Relaxed structures from a DFT study of these cases:
- an O vacancy with added N near the interface of amorphous HfO2 on amorphous InGa3Zn2O8
- an O vacancy near the interface of amorphous HfO2 on amorphous InGa3Zn2O8

They can include metastable forms and reference structures, such as a clean host or a free molecule. Learned potentials proposed many of the starting structures, and made any amorphous part.

A periodic cell (Ga30Hf40In10NO159Zn20, charge +3, net moment 2 μB), relaxed in r2SCAN:
260
Lattice="11 0 0 0 11 0 0 0 25.96" pbc="T T T"
Ga 0.905 4.792 0.242
O 0.66 1.283 0.364
Ga 1.855 9.306 0.565
O 4.554 5.694 0.713
O 4.31 10.963 0.654
O 0.665 7.926 0.761
O 3.511 8.434 0.906
Zn 4.787 1.861 1.02
O 10.303 5.781 0.951
In 9.735 2.43 1.095
O 7.714 9.924 1.334
Zn 7.298 0.826 1.742
O 1.871 5.47 1.715
O 7.214 5.859 1.713
Zn 7.119 7.949 1.81
In 9.8 9.813 1.853
O 1.032 10.316 1.923
Ga 1.409 1.275 2.123
O 6.244 2.606 2.145
Zn 5.75 4.559 2.111
Ga 4.529 9.759 2.104
O 3.167 2 2.179
Ga 0.53 6.746 2.284
O 9.105 7.764 2.328
O 0.594 3.022 2.352
O 9.337 0.855 2.468
In 3.482 6.759 2.475
O 8.896 3.702 2.563
Ga 8.915 5.582 2.558
Zn 2.678 3.811 2.72
O 5.255 8.063 2.857
O 5.782 0.046 2.987
O 1.714 7.854 3.159
O 4.268 4.905 3.383
O 3.35 10.152 3.468
O 10.606 5.771 3.569
Zn 4.053 0.988 3.72
Zn 7.564 2.844 3.653
Ga 1.509 9.664 3.729
Ga 0.189 4.045 3.874
O 1.172 0.759 4.042
O 10.298 9.653 4.006
O 8.179 6.055 4.303
In 10.079 0.804 4.502
In 9.067 7.953 4.495
Ga 6.75 10.662 4.488
O 1.919 4.232 4.57
Ga 5.46 7.898 4.713
O 7.111 8.897 4.694
O 8.009 1.009 4.929
O 3.464 6.903 4.872
O 10.247 2.961 5.024
O 6.615 3.56 5.122
Ga 3.469 5.058 5.162
O 3.686 1.99 5.256
Ga 7.2 5.204 5.563
O 1.613 9.356 5.587
O 5.881 6.452 5.724
O 5.861 0.274 5.98
In 1.88 1.329 5.994
Ga 2.745 8.051 6.092
Zn 5.056 2.918 6.166
O 4.554 8.728 6.328
O 10.797 0.37 6.547
O 9.709 7.94 6.474
Zn 10.995 9.361 6.649
Ga 7.436 1.178 6.759
Ga 10.396 3.426 6.791
O 4.071 4.548 6.844
Ga 4.695 10.428 7.091
O 1.018 2.708 7.317
O 7.874 5.227 7.313
O 10.464 5.181 7.261
O 2.998 0.096 7.388
Zn 5.611 7.265 7.407
O 6.276 2.357 7.603
O 9.045 2.354 7.58
Ga 9.065 6.65 7.615
O 1.982 7.485 7.673
O 8.272 10.809 7.782
Ga 9.905 0.653 8.199
Zn 0.888 5.929 8.164
O 7.353 7.688 8.241
O 5.711 10.441 8.621
In 7.647 3.644 8.712
O 0.335 9.903 8.658
Ga 4.192 4.713 8.753
Ga 7.392 9.473 8.818
O 4.495 6.701 8.888
Ga 2.143 10.432 8.879
Zn 1.706 2.723 9.029
Zn 5.422 1.563 9.181
O 3.711 2.943 9.175
O 10.136 6.933 9.212
Ga 2.785 7.458 9.4
O 2.291 5.544 9.536
O 3.381 9.237 9.545
O 5.962 4.663 9.626
O 1.908 0.855 9.992
O 9.882 1.077 10.04
Ga 10.659 8.723 9.959
O 7.111 2.114 10.135
O 8.9 9.398 10.105
In 6.294 6.687 10.167
O 8.777 4.218 10.53
O 6.356 8.874 10.471
O 1.265 7.895 10.595
Ga 4.801 9.941 10.613
Ga 9.481 5.929 10.684
O 4.776 0.758 10.79
O 1.032 3.254 10.761
Ga 8.289 1.018 10.996
Zn 0.442 0.52 11.139
In 3.286 2.105 11.194
O 8.104 6.942 11.228
Ga 1.765 4.947 11.276
Zn 7.108 3.474 11.647
Ga 7.883 8.877 11.623
O 3.381 4.128 11.729
O 10.923 5.424 11.716
O 5.112 6.652 11.899
O 0.033 9.673 11.874
In 10.23 3.22 12.023
O 7.635 10.767 12.17
O 4.398 9.392 12.332
O 8.372 2.155 12.543
Ga 4.7 5.044 12.541
Ga 1.074 8.146 12.484
O 1.996 6.417 12.809
O 10.995 1.377 12.862
O 2.818 1.135 12.968
O 5.941 3.822 13.093
Zn 5.596 8.102 13.125
O 7.463 8.45 13.344
Zn 10.387 10.537 13.449
O 1.032 3.735 13.49
Zn 3.408 10.375 13.526
O 10.56 7.505 13.558
O 9.419 4.557 13.793
Hf 0.201 5.576 13.845
Hf 7.402 0.702 14.045
O 2.068 8.744 14.04
Hf 1.54 1.977 14.207
O 4.08 5.275 14.317
Zn 8.933 7.977 14.397
Hf 3.114 7.003 14.615
O 8.963 10.65 14.74
O 5.741 1.809 14.884
O 4.902 7.91 14.94
O 0.536 10.967 15.07
Hf 5.05 3.713 15.152
O 8.459 2.059 15.308
O 6.258 10.408 15.252
O 3.134 2.786 15.438
O 1.538 5.921 15.364
O 3.195 10.775 15.433
Hf 8.431 4.038 15.471
O 6.73 4.957 15.595
N 10.103 5.659 16.047
Hf 9.974 0.908 16.144
O 0.586 2.248 16.055
O 8.089 7.814 16.098
Hf 1.622 9.587 16.099
Hf 4.867 0.526 16.309
O 10.582 4.511 16.297
Hf 6.218 8.646 16.347
O 2.714 7.733 16.601
O 10.996 8.192 16.657
O 5.154 3.82 17.169
Hf 0.964 6.536 17.216
Hf 2.127 2.848 17.261
O 8.402 4.237 17.485
O 4.839 9.711 17.497
O 10.018 10.425 17.514
O 5.488 7.144 17.594
O 6.17 1.115 17.732
Hf 6.767 5.518 17.821
Hf 9.099 8.463 17.788
O 3.626 1.621 17.867
O 9.623 1.902 17.898
O 2.047 4.723 17.948
O 2.169 10.069 17.898
O 7.408 9.533 18
Hf 3.734 8.079 18.436
O 8.204 6.765 18.643
O 1.154 1.706 18.656
O 10.772 5.685 18.739
Hf 5.358 2.718 18.894
Hf 10.048 3.663 18.877
O 1.71 7.48 18.974
Hf 10.235 0.463 19.259
Hf 2.769 0.394 19.402
O 6.1 4.666 19.447
Hf 6.635 10.955 19.382
O 10.166 8.308 19.526
O 3.828 6.348 19.627
O 7.056 2.034 19.89
O 4.75 0.876 20.025
Hf 1.808 5.559 19.968
O 3.503 9.383 20.033
O 8.797 4.461 20.097
O 0.86 10.682 20.195
O 8.555 10.747 20.151
O 0.716 3.881 20.276
O 4.185 3.367 20.433
Hf 9.458 6.418 20.394
O 9.909 2.098 20.474
Hf 0.901 8.702 20.614
O 6.282 9.736 21.023
O 2.415 1.556 21.153
Hf 4.767 5.249 21.188
O 0.428 6.674 21.226
O 8.15 7.619 21.325
Hf 7.714 3.207 21.391
Hf 0.617 2.286 21.567
O 2.684 5.504 21.755
Hf 4.463 8.991 21.895
Hf 8.226 9.558 21.877
O 6.661 4.832 21.978
O 5.359 7.12 21.973
O 10.39 9.384 21.961
Hf 4.253 1.97 22.065
O 2.349 8.344 22.075
O 9.145 5.514 22.344
O 6.282 2.108 22.519
O 4.259 10.912 22.521
O 4.289 3.937 22.912
Hf 7.292 6.589 22.934
O 8.758 2.744 23.031
O 0.532 3.47 23.128
Hf 1.688 6.681 23.117
O 0.483 0.903 23.22
O 7.324 8.616 23.515
O 8.79 10.684 23.518
Hf 10.787 10.104 23.812
Hf 9.671 4.378 23.942
O 3.214 1.666 24.026
O 0.387 8.132 23.957
O 4.333 8.866 24.01
O 3.173 6.326 24.387
Hf 7.132 2.144 24.456
O 0.368 5.733 24.522
O 5.87 5.922 24.458
O 8.61 6.374 24.641
Hf 3.961 10.806 24.57
O 6.111 0.233 24.661
Hf 1.307 2.156 24.678
Hf 4.19 4.439 24.822
O 1.93 10.223 24.934
O 8.073 3.846 25.153
Hf 7.561 9.925 25.177
O 5.447 2.942 25.407
Hf 10.25 7.305 25.417
Hf 4.707 7.412 25.384
O 10.719 3.447 25.529
O 2.374 3.789 25.487
O 9.684 9.353 25.545
Zn 7.254 5.441 25.828
O 8.232 1.182 25.888
O 6.374 8.328 25.949

A periodic cell (Ga30Hf40In10NO159Zn20, charge +4, net moment 1 μB), relaxed in r2SCAN:
260
Lattice="11 0 0 0 11 0 0 0 25.96" pbc="T T T"
O 6.388 8.327 0.005
Ga 0.902 4.788 0.239
O 0.643 1.283 0.372
Ga 1.852 9.305 0.568
O 4.562 5.697 0.72
O 4.321 10.963 0.654
O 0.597 7.98 0.811
O 3.508 8.43 0.898
Zn 4.774 1.869 1.009
O 10.301 5.791 0.964
In 9.736 2.423 1.099
O 7.687 9.928 1.332
Zn 7.275 0.826 1.738
O 1.879 5.476 1.7
O 7.216 5.853 1.706
Zn 7.116 7.929 1.796
In 9.827 9.796 1.836
O 1.062 10.331 1.931
Ga 1.413 1.281 2.125
O 6.248 2.597 2.149
Zn 5.749 4.554 2.107
Ga 4.534 9.761 2.098
O 3.17 2.008 2.18
Ga 0.559 6.741 2.289
O 9.031 7.782 2.324
O 0.592 3.028 2.361
O 9.318 0.828 2.456
In 3.504 6.757 2.469
O 8.886 3.697 2.56
Ga 8.922 5.578 2.556
Zn 2.68 3.818 2.723
O 5.271 8.07 2.848
O 5.802 0.055 2.981
O 1.745 7.855 3.153
O 4.277 4.904 3.385
O 3.376 10.155 3.479
O 10.608 5.786 3.567
Zn 4.061 0.997 3.721
Zn 7.572 2.835 3.671
Ga 1.529 9.665 3.728
Ga 0.194 4.054 3.886
O 1.173 0.759 4.043
O 10.303 9.633 3.981
O 8.182 6.048 4.296
In 10.081 0.789 4.498
In 9.054 7.955 4.503
Ga 6.753 10.665 4.499
O 1.925 4.258 4.565
Ga 5.455 7.901 4.715
O 7.105 8.901 4.705
O 8.012 1.016 4.925
O 3.485 6.918 4.87
O 10.247 2.96 5.021
O 6.618 3.554 5.135
Ga 3.482 5.073 5.166
O 3.678 1.996 5.255
Ga 7.205 5.203 5.565
O 1.619 9.358 5.583
O 5.887 6.452 5.72
O 5.859 0.291 5.981
In 1.875 1.315 5.999
Ga 2.756 8.059 6.098
Zn 5.048 2.92 6.172
O 4.564 8.735 6.337
O 10.792 0.36 6.539
O 9.715 7.939 6.472
Zn 0.008 9.35 6.658
Ga 7.442 1.193 6.761
Ga 10.393 3.424 6.791
O 4.07 4.552 6.847
Ga 4.7 10.436 7.096
O 1.011 2.695 7.318
O 7.878 5.23 7.313
O 10.468 5.179 7.26
O 3 0.096 7.388
Zn 5.62 7.26 7.406
O 6.266 2.364 7.611
O 9.035 2.352 7.572
Ga 9.069 6.653 7.618
O 1.985 7.489 7.671
O 8.269 10.811 7.773
Ga 9.905 0.648 8.194
Zn 0.892 5.929 8.162
O 7.359 7.694 8.233
O 5.712 10.47 8.632
In 7.65 3.655 8.717
O 0.339 9.901 8.655
Ga 4.19 4.717 8.761
Ga 7.399 9.477 8.815
O 4.5 6.705 8.886
Ga 2.146 10.43 8.882
Zn 1.709 2.716 9.026
Zn 5.418 1.585 9.19
O 3.724 2.931 9.172
O 10.142 6.931 9.213
Ga 2.791 7.46 9.398
O 2.302 5.539 9.527
O 3.39 9.239 9.545
O 5.962 4.667 9.628
O 1.911 0.852 9.992
O 9.883 1.081 10.031
Ga 10.664 8.721 9.961
O 7.105 2.115 10.134
O 8.905 9.401 10.097
In 6.293 6.691 10.17
O 8.779 4.215 10.527
O 6.363 8.877 10.458
O 1.274 7.891 10.592
Ga 4.815 9.952 10.596
Ga 9.484 5.927 10.686
O 4.775 0.774 10.789
O 1.061 3.25 10.766
Ga 8.292 1.018 10.992
Zn 0.439 0.511 11.133
In 3.268 2.116 11.204
O 8.106 6.943 11.224
Ga 1.777 4.956 11.278
Ga 7.89 8.88 11.616
Zn 7.122 3.481 11.657
O 3.402 4.143 11.713
O 10.926 5.413 11.712
O 5.109 6.67 11.902
O 0.028 9.663 11.866
In 10.244 3.216 12.024
O 7.634 10.767 12.164
O 4.437 9.433 12.332
O 8.381 2.155 12.533
Ga 4.712 5.055 12.544
Ga 1.073 8.139 12.483
O 1.997 6.41 12.806
O 0.003 1.369 12.854
O 2.828 1.132 12.972
O 5.952 3.833 13.096
Zn 5.602 8.116 13.126
O 7.471 8.451 13.337
Zn 10.387 10.533 13.444
O 1.037 3.727 13.491
Zn 3.405 10.369 13.532
O 10.562 7.498 13.556
O 9.423 4.551 13.795
Hf 0.204 5.569 13.846
Hf 7.398 0.697 14.045
O 2.077 8.743 14.028
Hf 1.543 1.967 14.211
O 4.082 5.276 14.316
Zn 8.938 7.978 14.399
Hf 3.116 7.001 14.617
O 8.961 10.646 14.735
O 5.74 1.81 14.882
O 4.902 7.917 14.935
O 0.535 10.962 15.064
Hf 5.05 3.713 15.155
O 8.457 2.056 15.302
O 6.255 10.409 15.253
O 3.135 2.781 15.44
O 1.54 5.917 15.365
O 3.192 10.77 15.438
Hf 8.43 4.035 15.472
O 6.731 4.956 15.601
Hf 9.972 0.904 16.14
O 0.586 2.24 16.056
N 10.108 5.646 16.051
O 8.087 7.814 16.096
Hf 1.616 9.585 16.102
Hf 4.863 0.53 16.307
O 10.585 4.5 16.311
Hf 6.218 8.648 16.351
O 2.713 7.734 16.6
O 10.995 8.186 16.656
O 5.151 3.821 17.171
Hf 0.965 6.532 17.216
Hf 2.124 2.848 17.262
O 8.4 4.234 17.489
O 4.84 9.714 17.508
O 10.02 10.422 17.511
O 5.486 7.144 17.592
O 6.165 1.117 17.73
Hf 6.765 5.516 17.822
Hf 9.1 8.461 17.785
O 3.62 1.62 17.868
O 9.619 1.9 17.895
O 2.159 10.068 17.901
O 2.047 4.721 17.953
O 7.409 9.532 17.997
Hf 3.734 8.078 18.434
O 8.204 6.765 18.644
O 1.147 1.71 18.663
O 10.773 5.685 18.743
Hf 5.352 2.718 18.893
Hf 10.044 3.662 18.873
O 1.71 7.476 18.974
Hf 10.229 0.463 19.255
Hf 2.76 0.395 19.401
Hf 6.626 10.951 19.373
O 6.099 4.662 19.451
O 10.167 8.309 19.528
O 3.83 6.349 19.63
O 7.048 2.029 19.892
O 4.742 0.874 20.028
Hf 1.807 5.555 19.97
O 3.486 9.379 20.038
O 8.797 4.462 20.099
O 8.548 10.743 20.148
O 0.851 10.685 20.2
O 0.71 3.882 20.286
O 4.177 3.367 20.432
Hf 9.461 6.418 20.391
O 9.898 2.098 20.474
Hf 0.909 8.703 20.605
O 6.276 9.73 21.017
O 2.407 1.554 21.158
Hf 4.767 5.248 21.182
O 0.43 6.678 21.232
O 8.148 7.616 21.326
Hf 7.714 3.203 21.381
Hf 0.609 2.285 21.563
O 2.685 5.507 21.76
Hf 4.461 8.99 21.89
Hf 8.224 9.555 21.862
O 6.66 4.829 21.98
O 5.359 7.118 21.978
O 10.386 9.377 21.966
Hf 4.245 1.966 22.057
O 2.344 8.347 22.087
O 9.146 5.514 22.349
O 6.274 2.11 22.523
O 4.251 10.909 22.522
O 4.284 3.933 22.912
Hf 7.29 6.583 22.925
O 8.748 2.739 23.033
O 0.522 3.463 23.135
Hf 1.684 6.686 23.113
O 0.476 0.899 23.224
O 7.313 8.616 23.514
O 8.779 10.688 23.511
Hf 10.779 10.103 23.806
Hf 9.669 4.369 23.938
O 3.208 1.665 24.03
O 0.391 8.134 23.978
O 4.342 8.865 24.014
Hf 7.117 2.141 24.444
O 3.17 6.327 24.398
O 0.365 5.735 24.532
O 5.867 5.921 24.461
O 6.104 0.236 24.65
O 8.601 6.371 24.647
Hf 3.951 10.805 24.566
Hf 1.3 2.151 24.679
Hf 4.18 4.434 24.813
O 1.928 10.225 24.94
Hf 7.554 9.926 25.142
O 8.078 3.826 25.166
O 5.445 2.945 25.409
Hf 10.239 7.299 25.417
Hf 4.702 7.405 25.374
O 10.714 3.449 25.536
O 2.37 3.783 25.488
O 9.66 9.357 25.545
Zn 7.249 5.421 25.819
O 8.201 1.159 25.912

A periodic cell (Ga30Hf40In10NO159Zn20, charge +3), relaxed in r2SCAN:
260
Lattice="11 0 0 0 11 0 0 0 25.96" pbc="T T T"
Ga 0.908 4.798 0.239
O 0.657 1.285 0.363
Ga 1.857 9.308 0.567
O 4.557 5.697 0.715
O 4.311 10.966 0.655
O 0.669 7.926 0.759
O 10.303 5.785 0.949
O 3.513 8.437 0.909
Zn 4.787 1.865 1.017
In 9.737 2.433 1.093
O 7.711 9.93 1.336
Zn 7.298 0.832 1.741
O 1.87 5.473 1.715
O 7.215 5.861 1.71
Zn 7.119 7.951 1.812
In 9.797 9.818 1.855
O 1.031 10.318 1.923
Ga 1.408 1.276 2.122
O 6.244 2.609 2.144
Zn 5.749 4.562 2.108
Ga 4.529 9.762 2.104
O 3.166 2.001 2.176
Ga 0.529 6.749 2.284
O 9.105 7.767 2.327
O 0.594 3.022 2.352
O 9.337 0.859 2.469
In 3.481 6.76 2.476
O 8.897 3.704 2.561
Ga 8.915 5.584 2.556
Zn 2.676 3.812 2.718
O 5.254 8.065 2.857
O 5.78 0.049 2.987
O 1.712 7.857 3.159
O 4.266 4.904 3.383
O 3.349 10.153 3.469
O 10.604 5.773 3.568
Zn 4.051 0.991 3.718
Zn 7.565 2.846 3.651
Ga 1.508 9.667 3.73
Ga 0.186 4.046 3.873
O 1.171 0.76 4.042
O 10.296 9.655 4.006
O 8.177 6.057 4.3
In 10.077 0.806 4.502
In 9.066 7.955 4.493
Ga 6.749 10.662 4.487
O 1.915 4.23 4.57
Ga 5.459 7.9 4.712
O 7.109 8.898 4.693
O 8.007 1.008 4.93
O 3.459 6.902 4.87
O 10.242 2.962 5.022
O 6.615 3.561 5.12
Ga 3.466 5.057 5.16
O 3.684 1.991 5.253
Ga 7.197 5.205 5.559
O 1.611 9.356 5.588
O 5.877 6.452 5.721
O 5.859 0.271 5.979
In 1.878 1.333 5.993
Ga 2.739 8.049 6.091
Zn 5.055 2.919 6.161
O 4.55 8.726 6.326
O 10.794 0.371 6.547
O 9.705 7.942 6.471
Zn 10.992 9.363 6.647
Ga 7.433 1.175 6.758
Ga 10.39 3.425 6.789
O 4.067 4.547 6.842
Ga 4.69 10.426 7.088
O 1.014 2.711 7.315
O 7.867 5.228 7.311
O 10.457 5.181 7.258
O 2.995 0.098 7.387
Zn 5.604 7.263 7.404
O 6.27 2.355 7.599
O 9.04 2.352 7.578
Ga 9.059 6.651 7.609
O 1.976 7.482 7.671
O 8.268 10.807 7.785
Ga 9.901 0.652 8.198
Zn 0.881 5.927 8.163
O 7.346 7.687 8.238
O 5.705 10.438 8.619
In 7.639 3.642 8.707
O 0.331 9.903 8.657
Ga 4.183 4.711 8.751
Ga 7.387 9.471 8.818
O 4.487 6.698 8.883
Ga 2.138 10.434 8.877
Zn 1.695 2.725 9.031
Zn 5.417 1.556 9.175
O 3.702 2.942 9.174
O 10.129 6.936 9.204
Ga 2.777 7.456 9.399
O 2.282 5.542 9.538
O 3.374 9.235 9.541
O 5.952 4.658 9.625
O 1.905 0.857 9.989
O 9.876 1.074 10.04
Ga 10.656 8.723 9.959
O 7.106 2.107 10.127
O 8.896 9.391 10.108
In 6.282 6.684 10.164
O 8.762 4.216 10.521
O 6.349 8.87 10.47
O 1.259 7.893 10.595
Ga 4.793 9.939 10.609
Ga 9.465 5.928 10.667
O 4.775 0.756 10.789
O 1.01 3.255 10.758
Ga 8.28 1.012 10.992
Zn 0.44 0.532 11.14
In 3.287 2.104 11.188
O 8.09 6.936 11.225
Ga 1.744 4.945 11.278
Zn 7.089 3.466 11.638
Ga 7.875 8.867 11.623
O 3.36 4.126 11.733
O 10.904 5.435 11.7
O 5.094 6.651 11.891
O 0.044 9.68 11.874
In 10.208 3.223 12.018
O 7.633 10.755 12.165
O 4.383 9.391 12.328
O 8.353 2.147 12.539
Ga 4.681 5.046 12.537
Ga 1.078 8.152 12.486
O 1.982 6.425 12.822
O 10.985 1.387 12.864
O 2.809 1.138 12.962
O 5.923 3.821 13.082
Zn 5.581 8.099 13.117
O 7.449 8.444 13.345
Zn 10.396 10.543 13.448
O 1.014 3.758 13.482
Zn 3.408 10.384 13.526
O 10.548 7.528 13.565
O 9.397 4.541 13.774
Hf 0.154 5.596 13.828
Hf 7.399 0.684 14.039
O 2.065 8.741 14.054
Hf 1.54 2.008 14.192
O 4.067 5.276 14.317
Zn 8.928 8.021 14.41
Hf 3.107 6.999 14.63
O 8.966 10.629 14.739
O 5.748 1.809 14.881
O 4.891 7.903 14.933
Hf 5.053 3.716 15.147
O 0.544 10.975 15.071
O 6.257 10.4 15.245
O 8.455 2.037 15.298
O 3.137 2.79 15.429
Hf 8.427 4.007 15.446
O 1.514 5.863 15.378
O 3.205 10.77 15.434
O 6.724 4.953 15.586
O 0.603 2.254 16.042
Hf 9.981 0.903 16.141
N 10.556 5.45 16.095
O 8.093 7.772 16.108
Hf 1.627 9.596 16.096
Hf 4.875 0.528 16.309
Hf 6.223 8.64 16.344
O 10.384 4.275 16.483
O 2.723 7.734 16.598
O 10.989 8.186 16.646
O 5.138 3.825 17.168
Hf 2.142 2.855 17.26
Hf 0.996 6.578 17.258
O 8.352 4.235 17.476
O 4.854 9.715 17.492
O 10.033 10.423 17.508
O 5.483 7.155 17.59
O 6.18 1.121 17.727
Hf 6.758 5.52 17.809
Hf 9.105 8.459 17.792
O 3.636 1.619 17.862
O 9.633 1.904 17.889
O 2.194 10.055 17.901
O 2.036 4.725 17.954
O 7.417 9.536 17.982
Hf 3.741 8.098 18.448
O 1.164 1.706 18.645
O 8.206 6.764 18.644
O 10.789 5.707 18.773
Hf 5.367 2.724 18.892
Hf 10.083 3.671 18.864
O 1.727 7.513 19.03
Hf 10.243 0.466 19.254
Hf 2.781 0.397 19.401
O 6.103 4.669 19.443
Hf 6.644 10.961 19.377
O 10.165 8.313 19.531
O 3.834 6.349 19.624
O 7.066 2.038 19.889
O 4.761 0.886 20.023
Hf 1.809 5.566 19.985
O 3.545 9.403 20.037
O 8.812 4.457 20.081
O 8.563 10.746 20.143
O 0.869 10.683 20.188
O 0.729 3.878 20.281
O 4.188 3.371 20.43
Hf 9.459 6.413 20.394
O 9.924 2.095 20.471
Hf 0.889 8.708 20.638
O 6.292 9.745 21.021
O 2.423 1.554 21.151
Hf 4.772 5.254 21.181
O 0.425 6.678 21.251
O 8.16 7.625 21.332
Hf 7.726 3.218 21.383
Hf 0.624 2.284 21.569
O 2.691 5.515 21.764
Hf 4.476 8.999 21.9
Hf 8.227 9.565 21.881
O 6.664 4.838 21.971
O 5.366 7.125 21.972
O 10.386 9.398 21.971
Hf 4.262 1.975 22.064
O 2.358 8.356 22.077
O 9.138 5.503 22.338
O 6.289 2.115 22.515
O 4.271 10.92 22.525
O 4.293 3.94 22.91
Hf 7.293 6.593 22.932
O 8.765 2.745 23.026
O 0.537 3.471 23.129
Hf 1.694 6.695 23.123
O 0.487 0.905 23.223
O 7.32 8.623 23.515
O 8.787 10.692 23.525
Hf 10.785 10.114 23.824
Hf 9.675 4.379 23.939
O 3.216 1.671 24.026
O 0.389 8.142 23.96
O 4.336 8.871 24.016
O 3.177 6.33 24.394
Hf 7.137 2.146 24.45
O 0.371 5.74 24.52
O 5.872 5.925 24.458
O 8.613 6.38 24.635
Hf 3.962 10.811 24.571
O 6.113 0.24 24.664
Hf 1.311 2.162 24.68
Hf 4.195 4.442 24.819
O 1.932 10.229 24.938
O 8.076 3.849 25.147
Hf 7.559 9.93 25.18
O 5.451 2.946 25.406
Hf 10.251 7.309 25.417
Hf 4.71 7.415 25.387
O 10.723 3.453 25.529
O 2.377 3.793 25.487
O 9.683 9.357 25.551
Zn 7.259 5.444 25.825
O 8.235 1.188 25.889
O 6.378 8.328 25.95
